Relaxed structures from a DFT study of Ru on Rh's site at the antiphase boundary on (110) in RhAl (Pm-3m)

They can include metastable forms and reference structures, such as a clean host or a free molecule. Learned potentials proposed many of the starting structures, and made any amorphous part.

A guest at one site (Al66Rh65Ru), relaxed in r2SCAN:
132
Lattice="0 8.4251 0 -8.9361 0 0 -1.4894 0.828 23.3657" pbc="T T T"
Rh -8.934 1.668 0.918
Rh -5.955 1.668 0.918
Rh -2.976 1.668 0.918
Al -7.444 3.774 0.922
Al -4.465 3.774 0.922
Al -1.487 3.774 0.922
Rh -8.933 5.881 0.918
Rh -5.955 5.881 0.918
Rh -2.976 5.88 0.918
Al -7.444 7.986 0.922
Al -4.465 7.986 0.922
Al -1.487 7.986 0.922
Al -7.445 1.668 3.032
Al -4.466 1.668 3.032
Al -1.487 1.668 3.032
Rh -8.934 3.775 3.016
Rh -5.955 3.775 3.017
Rh -2.976 3.775 3.017
Al -7.445 5.88 3.032
Al -4.466 5.88 3.032
Al -1.487 5.88 3.032
Rh -8.934 7.988 3.016
Rh -5.955 7.988 3.017
Rh -2.976 7.987 3.017
Rh -8.934 1.668 5.112
Rh -5.956 1.669 5.112
Rh -2.977 1.667 5.114
Al -7.445 3.772 5.144
Al -4.467 3.771 5.144
Al -1.487 3.771 5.144
Rh -8.934 5.88 5.113
Rh -5.956 5.88 5.113
Rh -2.977 5.879 5.114
Al -7.445 7.985 5.143
Al -4.466 7.984 5.142
Al -1.487 7.984 5.143
Rh -8.933 3.762 7.201
Rh -5.957 3.762 7.201
Rh -2.977 3.761 7.2
Rh -8.935 7.977 7.196
Rh -5.955 7.977 7.196
Rh -2.977 7.975 7.199
Al -7.444 1.656 7.273
Al -4.467 1.655 7.27
Al -1.485 1.655 7.27
Al -7.444 5.868 7.272
Al -4.465 5.868 7.268
Al -1.487 5.868 7.268
Rh -8.93 1.572 9.312
Rh -5.956 1.571 9.311
Rh -2.975 1.577 9.301
Rh -8.939 5.8 9.296
Rh -5.947 5.8 9.296
Rh -2.974 5.791 9.3
Al -7.445 3.711 9.398
Al -4.469 3.702 9.388
Al -1.484 3.702 9.388
Al -7.445 7.91 9.391
Al -4.466 7.913 9.39
Al -1.487 7.913 9.39
Al -8.927 0.461 11.62
Al -5.959 0.461 11.619
Al -2.974 0.456 11.612
Al -8.915 4.66 11.602
Al -5.97 4.66 11.602
Al -2.975 4.671 11.606
Ru -7.444 2.574 11.673
Rh -4.463 2.58 11.685
Rh -1.49 2.581 11.686
Rh -7.445 6.79 11.691
Rh -4.47 6.792 11.692
Rh -1.483 6.792 11.692
Al -8.926 2.504 13.716
Al -5.961 2.504 13.716
Al -2.975 2.505 13.718
Al -8.932 6.715 13.725
Al -5.955 6.716 13.725
Al -2.975 6.718 13.721
Rh -7.443 4.613 13.804
Rh -4.462 4.61 13.793
Rh -1.488 4.61 13.793
Rh -7.443 8.812 13.807
Rh -4.462 8.823 13.798
Rh -1.487 8.823 13.798
Al -2.975 4.601 15.849
Rh -7.442 2.493 15.885
Rh -4.465 2.494 15.878
Rh -1.484 2.494 15.878
Al -8.932 4.602 15.851
Al -5.954 4.602 15.851
Rh -7.443 6.706 15.885
Rh -4.463 6.705 15.881
Rh -1.486 6.705 15.881
Al -8.933 8.815 15.853
Al -5.953 8.815 15.853
Al -2.975 8.815 15.852
Al -8.933 2.493 17.961
Al -5.954 2.493 17.961
Al -2.975 2.493 17.959
Rh -7.443 4.599 17.98
Rh -4.464 4.598 17.978
Rh -1.486 4.598 17.978
Al -8.933 6.705 17.963
Al -5.954 6.705 17.963
Al -2.975 6.705 17.962
Rh -7.443 8.81 17.98
Rh -4.464 8.811 17.978
Rh -1.486 8.811 17.978
Rh -7.443 2.492 20.077
Rh -4.464 2.492 20.076
Rh -1.486 2.492 20.076
Al -8.933 4.599 20.073
Al -5.954 4.599 20.072
Al -2.975 4.599 20.072
Rh -7.444 6.705 20.078
Rh -4.465 6.705 20.077
Rh -1.486 6.705 20.077
Al -8.933 8.812 20.073
Al -5.954 8.812 20.073
Al -2.975 8.812 20.073
Al -8.933 2.494 22.18
Al -5.954 2.494 22.18
Al -2.976 2.494 22.18
Rh -7.444 4.6 22.18
Rh -4.465 4.6 22.18
Rh -1.486 4.6 22.18
Al -8.933 6.707 22.18
Al -5.955 6.707 22.18
Al -2.976 6.707 22.18
Rh -7.444 8.813 22.181
Rh -4.465 8.813 22.18
Rh -1.487 8.813 22.18

A guest at one site (Al66Rh65Ru), relaxed in r2SCAN:
132
Lattice="0 8.4251 0 -8.9361 0 0 -1.4894 0.828 23.3657" pbc="T T T"
Rh -8.933 1.667 0.918
Rh -5.955 1.667 0.918
Rh -2.976 1.667 0.918
Al -7.444 3.773 0.922
Al -4.465 3.773 0.922
Al -1.487 3.773 0.922
Rh -8.933 5.88 0.917
Rh -5.955 5.88 0.918
Rh -2.976 5.88 0.918
Al -7.444 7.985 0.921
Al -4.465 7.985 0.921
Al -1.487 7.985 0.921
Al -7.444 1.666 3.032
Al -4.466 1.665 3.033
Al -1.487 1.666 3.033
Rh -8.934 3.773 3.016
Rh -5.955 3.773 3.016
Rh -2.976 3.773 3.017
Al -7.444 5.878 3.032
Al -4.466 5.878 3.032
Al -1.487 5.878 3.032
Rh -8.934 7.985 3.016
Rh -5.955 7.985 3.017
Rh -2.976 7.985 3.017
Rh -8.934 1.664 5.113
Rh -5.956 1.664 5.113
Rh -2.977 1.664 5.114
Al -7.444 3.768 5.143
Al -4.466 3.768 5.143
Al -1.487 3.768 5.143
Rh -8.934 5.877 5.113
Rh -5.956 5.877 5.113
Rh -2.977 5.876 5.113
Al -7.444 7.981 5.144
Al -4.466 7.981 5.144
Al -1.487 7.981 5.144
Rh -8.934 3.757 7.197
Rh -5.955 3.757 7.198
Rh -2.976 3.757 7.199
Rh -8.934 7.971 7.198
Rh -5.955 7.971 7.199
Rh -2.977 7.97 7.201
Al -4.466 1.65 7.272
Al -1.485 1.65 7.272
Al -7.444 1.651 7.275
Al -7.444 5.863 7.271
Al -4.464 5.864 7.268
Al -1.487 5.864 7.268
Rh -8.933 1.574 9.307
Rh -5.952 1.573 9.307
Rh -2.975 1.574 9.304
Rh -8.938 5.789 9.298
Rh -5.948 5.789 9.298
Rh -2.975 5.787 9.301
Al -7.445 3.703 9.387
Al -4.466 3.697 9.388
Al -1.487 3.697 9.388
Al -7.445 7.91 9.389
Al -4.469 7.913 9.394
Al -1.484 7.913 9.394
Al -8.914 0.464 11.632
Al -5.973 0.464 11.632
Al -2.975 0.461 11.613
Al -8.932 4.671 11.606
Al -5.954 4.671 11.607
Al -2.975 4.675 11.611
Rh -7.445 2.595 11.681
Rh -4.465 2.586 11.689
Rh -1.489 2.587 11.689
Rh -7.445 6.779 11.67
Rh -4.467 6.792 11.689
Rh -1.487 6.792 11.688
Al -8.92 2.492 13.725
Al -5.968 2.491 13.725
Al -2.976 2.51 13.724
Al -8.921 6.736 13.723
Al -5.967 6.736 13.722
Al -2.976 6.719 13.724
Rh -7.443 4.615 13.793
Rh -4.47 4.614 13.795
Rh -1.481 4.614 13.795
Ru -7.443 8.824 13.793
Rh -4.45 8.826 13.793
Rh -1.5 8.826 13.792
Al -2.975 4.604 15.848
Al -8.921 8.818 15.835
Al -5.965 8.818 15.835
Al -2.975 8.817 15.849
Rh -7.443 2.51 15.896
Rh -4.462 2.498 15.882
Rh -1.487 2.498 15.883
Al -8.931 4.605 15.851
Al -5.955 4.605 15.851
Rh -7.443 6.698 15.894
Rh -4.462 6.706 15.883
Rh -1.487 6.706 15.883
Al -8.932 2.495 17.961
Al -5.954 2.495 17.961
Al -2.975 2.494 17.96
Rh -7.443 4.601 17.986
Rh -4.463 4.6 17.98
Rh -1.487 4.6 17.98
Al -8.932 6.708 17.961
Al -5.954 6.708 17.961
Al -2.975 6.708 17.959
Rh -7.443 8.813 17.983
Rh -4.467 8.813 17.974
Rh -1.484 8.813 17.974
Rh -7.443 2.494 20.079
Rh -4.464 2.493 20.077
Rh -1.486 2.493 20.077
Al -8.933 4.6 20.073
Al -5.954 4.601 20.073
Al -2.975 4.6 20.072
Rh -7.444 6.706 20.08
Rh -4.465 6.707 20.076
Rh -1.486 6.707 20.076
Al -8.933 8.813 20.071
Al -5.954 8.813 20.071
Al -2.975 8.813 20.068
Al -8.933 2.494 22.18
Al -5.954 2.494 22.18
Al -2.976 2.494 22.179
Rh -7.444 4.6 22.182
Rh -4.465 4.601 22.18
Rh -1.487 4.601 22.18
Al -8.933 6.707 22.18
Al -5.954 6.707 22.18
Al -2.976 6.707 22.179
Rh -7.444 8.813 22.18
Rh -4.465 8.813 22.179
Rh -1.487 8.813 22.179

A guest at one site (Al66Rh65Ru), relaxed in r2SCAN:
132
Lattice="0 8.4251 0 -8.9361 0 0 -1.4894 0.828 23.3657" pbc="T T T"
Rh -8.934 1.667 0.917
Rh -5.955 1.667 0.917
Rh -2.976 1.667 0.917
Al -7.444 3.772 0.922
Al -4.465 3.772 0.922
Al -1.487 3.772 0.921
Rh -8.934 5.879 0.918
Rh -5.955 5.879 0.92
Rh -2.976 5.879 0.918
Al -7.444 7.985 0.921
Al -4.465 7.985 0.922
Al -1.487 7.985 0.921
Al -7.445 1.665 3.032
Al -4.466 1.665 3.032
Al -1.487 1.665 3.032
Rh -8.934 3.772 3.017
Rh -5.955 3.772 3.017
Rh -2.976 3.772 3.017
Al -7.444 5.878 3.032
Al -4.466 5.877 3.032
Al -1.487 5.877 3.032
Rh -8.934 7.985 3.017
Rh -5.955 7.985 3.017
Rh -2.976 7.985 3.017
Rh -8.935 1.663 5.114
Rh -5.956 1.663 5.114
Rh -2.977 1.663 5.114
Al -7.445 3.767 5.143
Al -4.466 3.767 5.143
Al -1.487 3.767 5.143
Rh -8.934 5.876 5.114
Rh -5.956 5.876 5.114
Rh -2.977 5.875 5.114
Al -7.445 7.98 5.143
Al -4.466 7.98 5.143
Al -1.487 7.98 5.143
Rh -8.934 3.756 7.199
Rh -5.955 3.756 7.199
Rh -2.977 3.756 7.2
Rh -8.934 7.969 7.199
Rh -5.955 7.969 7.199
Rh -2.977 7.969 7.2
Al -7.444 1.65 7.271
Al -4.465 1.65 7.272
Al -1.487 1.65 7.272
Al -7.444 5.862 7.271
Al -4.465 5.862 7.271
Al -1.487 5.862 7.271
Rh -8.933 1.576 9.302
Rh -5.953 1.576 9.302
Rh -2.975 1.576 9.306
Rh -8.934 5.787 9.302
Rh -5.952 5.787 9.302
Rh -2.975 5.786 9.303
Al -7.445 3.698 9.389
Al -4.467 3.696 9.392
Al -1.486 3.696 9.392
Al -7.445 7.911 9.387
Al -4.466 7.911 9.388
Al -1.487 7.911 9.388
Al -8.93 0.462 11.609
Al -5.956 0.462 11.609
Al -2.975 0.464 11.612
Al -8.931 4.675 11.611
Al -5.955 4.674 11.611
Al -2.975 4.671 11.612
Rh -7.444 2.584 11.687
Rh -4.471 2.583 11.7
Rh -1.482 2.583 11.7
Rh -7.445 6.794 11.682
Rh -4.464 6.796 11.688
Rh -1.49 6.797 11.688
Al -8.918 2.51 13.745
Al -5.969 2.51 13.745
Al -2.976 2.51 13.73
Al -8.932 6.722 13.723
Al -5.956 6.722 13.723
Al -2.976 6.722 13.727
Rh -7.443 4.628 13.779
Rh -4.463 4.62 13.792
Rh -1.487 4.62 13.792
Rh -7.443 8.815 13.778
Rh -4.464 8.823 13.792
Rh -1.486 8.823 13.792
Ru -7.442 2.498 15.88
Rh -4.45 2.497 15.879
Rh -1.499 2.497 15.879
Al -8.918 4.588 15.851
Al -5.968 4.588 15.851
Al -2.975 4.607 15.851
Rh -7.443 6.71 15.879
Rh -4.469 6.71 15.88
Rh -1.48 6.71 15.88
Al -8.919 8.835 15.851
Al -5.967 8.835 15.851
Al -2.975 8.816 15.851
Al -8.92 2.496 17.943
Al -5.966 2.496 17.943
Al -2.975 2.495 17.958
Rh -7.443 4.615 17.994
Rh -4.463 4.604 17.98
Rh -1.487 4.604 17.98
Al -8.931 6.708 17.961
Al -5.955 6.708 17.961
Al -2.975 6.708 17.958
Rh -7.443 8.8 17.993
Rh -4.463 8.81 17.98
Rh -1.487 8.81 17.98
Rh -7.443 2.494 20.082
Rh -4.467 2.494 20.072
Rh -1.484 2.494 20.072
Al -8.932 4.601 20.071
Al -5.954 4.601 20.071
Al -2.975 4.6 20.069
Rh -7.443 6.707 20.085
Rh -4.463 6.706 20.079
Rh -1.487 6.706 20.08
Al -8.932 8.813 20.071
Al -5.954 8.813 20.071
Al -2.975 8.814 20.07
Al -8.933 2.494 22.178
Al -5.954 2.494 22.178
Al -2.976 2.494 22.175
Rh -7.444 4.601 22.182
Rh -4.465 4.6 22.18
Rh -1.487 4.6 22.18
Al -8.933 6.707 22.18
Al -5.954 6.707 22.18
Al -2.976 6.707 22.179
Rh -7.444 8.812 22.183
Rh -4.465 8.814 22.18
Rh -1.487 8.814 22.18

A guest at one site (Al66Rh65Ru), relaxed in r2SCAN:
132
Lattice="0 8.4251 0 -8.9361 0 0 -1.4894 0.828 23.3657" pbc="T T T"
Rh -8.931 1.666 0.913
Rh -5.955 1.666 0.923
Rh -2.978 1.666 0.913
Al -7.444 3.772 0.92
Al -4.466 3.772 0.92
Al -1.487 3.771 0.919
Rh -8.934 5.879 0.921
Rh -5.955 5.879 0.924
Rh -2.975 5.879 0.921
Al -7.444 7.985 0.92
Al -4.466 7.985 0.92
Al -1.487 7.985 0.919
Al -7.444 1.664 3.03
Al -4.466 1.664 3.03
Al -1.487 1.664 3.027
Rh -8.934 3.771 3.016
Rh -5.955 3.773 3.019
Rh -2.976 3.771 3.016
Al -7.445 5.877 3.033
Al -4.465 5.877 3.033
Al -1.487 5.877 3.032
Rh -8.934 7.985 3.016
Rh -5.955 7.983 3.019
Rh -2.976 7.985 3.016
Rh -8.935 1.662 5.113
Rh -5.956 1.663 5.113
Rh -2.977 1.662 5.113
Al -7.445 3.767 5.142
Al -4.466 3.767 5.142
Al -1.487 3.766 5.142
Rh -8.935 5.875 5.114
Rh -5.956 5.875 5.115
Rh -2.977 5.875 5.114
Al -7.445 7.98 5.142
Al -4.466 7.98 5.142
Al -1.487 7.98 5.142
Rh -8.934 3.756 7.199
Rh -5.955 3.756 7.199
Rh -2.977 3.756 7.199
Rh -8.934 7.969 7.199
Rh -5.955 7.969 7.199
Rh -2.977 7.969 7.199
Al -7.444 1.649 7.27
Al -4.465 1.649 7.27
Al -1.487 1.649 7.27
Al -7.444 5.861 7.271
Al -4.465 5.861 7.271
Al -1.487 5.861 7.271
Rh -8.933 1.575 9.303
Rh -5.953 1.575 9.303
Rh -2.975 1.575 9.303
Rh -8.932 5.787 9.303
Rh -5.953 5.788 9.303
Rh -2.975 5.788 9.303
Al -7.445 3.697 9.387
Al -4.466 3.697 9.388
Al -1.487 3.697 9.387
Al -7.445 7.91 9.387
Al -4.466 7.91 9.387
Al -1.487 7.91 9.387
Al -8.932 0.463 11.609
Al -5.954 0.463 11.609
Al -2.975 0.463 11.609
Al -8.932 4.674 11.608
Al -5.954 4.675 11.608
Al -2.975 4.675 11.609
Rh -7.445 2.584 11.692
Rh -4.465 2.585 11.693
Rh -1.488 2.585 11.693
Rh -7.445 6.797 11.69
Rh -4.466 6.797 11.692
Rh -1.488 6.797 11.692
Al -8.933 2.511 13.726
Al -5.954 2.511 13.726
Al -2.976 2.511 13.729
Al -8.933 6.723 13.724
Al -5.955 6.723 13.724
Al -2.976 6.724 13.725
Rh -7.443 4.617 13.793
Rh -4.464 4.615 13.796
Rh -1.486 4.615 13.796
Rh -7.443 8.828 13.793
Rh -4.464 8.829 13.796
Rh -1.486 8.829 13.796
Rh -7.442 2.498 15.876
Rh -4.466 2.498 15.886
Rh -1.482 2.498 15.886
Al -8.931 4.606 15.853
Al -5.954 4.606 15.853
Al -2.975 4.605 15.855
Rh -7.443 6.71 15.873
Rh -4.463 6.71 15.878
Rh -1.487 6.71 15.878
Al -8.931 8.818 15.853
Al -5.955 8.818 15.853
Al -2.975 8.819 15.855
Al -8.92 2.495 17.981
Al -5.967 2.495 17.981
Al -2.975 2.496 17.966
Rh -7.443 4.612 17.963
Rh -4.463 4.605 17.975
Rh -1.487 4.605 17.975
Al -8.931 6.708 17.962
Al -5.955 6.708 17.962
Al -2.975 6.708 17.964
Rh -7.443 8.802 17.963
Rh -4.463 8.81 17.975
Rh -1.487 8.81 17.975
Ru -7.443 2.494 20.077
Rh -4.451 2.494 20.077
Rh -1.5 2.494 20.076
Al -8.919 4.584 20.073
Al -5.968 4.584 20.073
Al -2.975 4.602 20.072
Rh -7.443 6.706 20.077
Rh -4.47 6.706 20.077
Rh -1.481 6.706 20.077
Al -8.919 8.83 20.072
Al -5.967 8.83 20.072
Al -2.975 8.811 20.072
Al -8.92 2.494 22.162
Al -5.967 2.494 22.162
Al -2.976 2.494 22.176
Rh -7.444 4.613 22.195
Rh -4.464 4.604 22.182
Rh -1.488 4.604 22.182
Al -8.932 6.707 22.179
Al -5.956 6.707 22.179
Al -2.976 6.706 22.178
Rh -7.444 8.801 22.195
Rh -4.464 8.809 22.182
Rh -1.488 8.809 22.182

A guest at one site (Al66Rh65Ru), relaxed in r2SCAN:
132
Lattice="0 8.4251 0 -8.9361 0 0 -1.4894 0.828 23.3657" pbc="T T T"
Rh -8.935 1.67 0.92
Rh -5.955 1.678 0.932
Rh -2.975 1.67 0.92
Al -7.443 3.772 0.921
Al -4.467 3.772 0.921
Al -1.487 3.772 0.92
Rh -8.935 5.875 0.92
Rh -5.955 5.867 0.932
Rh -2.975 5.875 0.92
Al -7.432 7.984 0.904
Al -4.478 7.985 0.904
Al -1.487 7.984 0.918
Al -7.444 1.664 3.031
Al -4.466 1.664 3.031
Al -1.487 1.663 3.029
Rh -8.935 3.772 3.02
Rh -5.955 3.772 3.023
Rh -2.975 3.772 3.02
Al -7.444 5.877 3.031
Al -4.466 5.877 3.031
Al -1.487 5.878 3.029
Rh -8.931 7.984 3.012
Rh -5.955 7.984 3.022
Rh -2.979 7.984 3.012
Rh -8.935 1.662 5.113
Rh -5.956 1.663 5.116
Rh -2.977 1.662 5.113
Al -7.445 3.767 5.143
Al -4.466 3.767 5.143
Al -1.487 3.767 5.142
Rh -8.935 5.876 5.113
Rh -5.956 5.874 5.116
Rh -2.977 5.875 5.113
Al -7.445 7.979 5.141
Al -4.466 7.979 5.141
Al -1.487 7.979 5.137
Rh -8.934 3.756 7.199
Rh -5.955 3.756 7.2
Rh -2.976 3.756 7.199
Rh -8.935 7.969 7.198
Rh -5.956 7.969 7.198
Rh -2.976 7.969 7.198
Al -7.444 1.649 7.271
Al -4.465 1.649 7.27
Al -1.487 1.648 7.27
Al -7.444 5.862 7.27
Al -4.465 5.862 7.27
Al -1.486 5.862 7.27
Rh -8.932 1.575 9.303
Rh -5.953 1.575 9.303
Rh -2.974 1.575 9.303
Rh -8.932 5.788 9.303
Rh -5.953 5.788 9.303
Rh -2.974 5.788 9.303
Al -7.444 3.697 9.387
Al -4.466 3.698 9.387
Al -1.487 3.697 9.387
Al -7.445 7.91 9.386
Al -4.466 7.91 9.386
Al -1.487 7.91 9.386
Al -8.932 0.462 11.608
Al -5.954 0.462 11.608
Al -2.975 0.462 11.608
Al -8.932 4.675 11.608
Al -5.954 4.675 11.608
Al -2.975 4.675 11.608
Rh -7.445 2.584 11.691
Rh -4.466 2.585 11.692
Rh -1.488 2.585 11.692
Rh -7.445 6.797 11.691
Rh -4.466 6.797 11.692
Rh -1.488 6.797 11.692
Al -8.933 2.511 13.724
Al -5.954 2.511 13.724
Al -2.976 2.51 13.725
Al -8.933 6.724 13.724
Al -5.954 6.724 13.724
Al -2.976 6.724 13.725
Rh -7.443 4.616 13.794
Rh -4.464 4.616 13.796
Rh -1.486 4.616 13.796
Rh -7.443 8.829 13.796
Rh -4.464 8.829 13.797
Rh -1.486 8.829 13.797
Rh -7.442 2.499 15.879
Rh -4.464 2.497 15.881
Rh -1.485 2.497 15.881
Al -8.932 4.606 15.852
Al -5.954 4.606 15.852
Al -2.975 4.606 15.853
Rh -7.442 6.709 15.879
Rh -4.464 6.711 15.881
Rh -1.485 6.711 15.881
Al -8.932 8.818 15.854
Al -5.954 8.818 15.854
Al -2.975 8.818 15.857
Al -8.932 2.495 17.964
Al -5.954 2.495 17.964
Al -2.975 2.495 17.965
Rh -7.443 4.601 17.971
Rh -4.463 4.601 17.975
Rh -1.487 4.601 17.975
Al -8.932 6.708 17.964
Al -5.954 6.708 17.964
Al -2.975 6.709 17.965
Rh -7.443 8.813 17.972
Rh -4.467 8.813 17.983
Rh -1.483 8.813 17.983
Rh -7.443 2.505 20.062
Rh -4.463 2.497 20.074
Rh -1.487 2.497 20.074
Al -8.931 4.601 20.073
Al -5.956 4.6 20.073
Al -2.976 4.601 20.075
Rh -7.443 6.695 20.062
Rh -4.463 6.703 20.074
Rh -1.487 6.703 20.074
Al -8.92 8.813 20.091
Al -5.967 8.813 20.091
Al -2.975 8.813 20.077
Al -8.92 2.477 22.18
Al -5.968 2.477 22.18
Al -2.976 2.496 22.18
Rh -7.444 4.6 22.18
Rh -4.47 4.6 22.18
Rh -1.482 4.6 22.18
Al -8.92 6.723 22.18
Al -5.968 6.723 22.18
Al -2.976 6.705 22.18
Ru -7.444 8.813 22.18
Rh -4.451 8.813 22.18
Rh -1.5 8.813 22.18
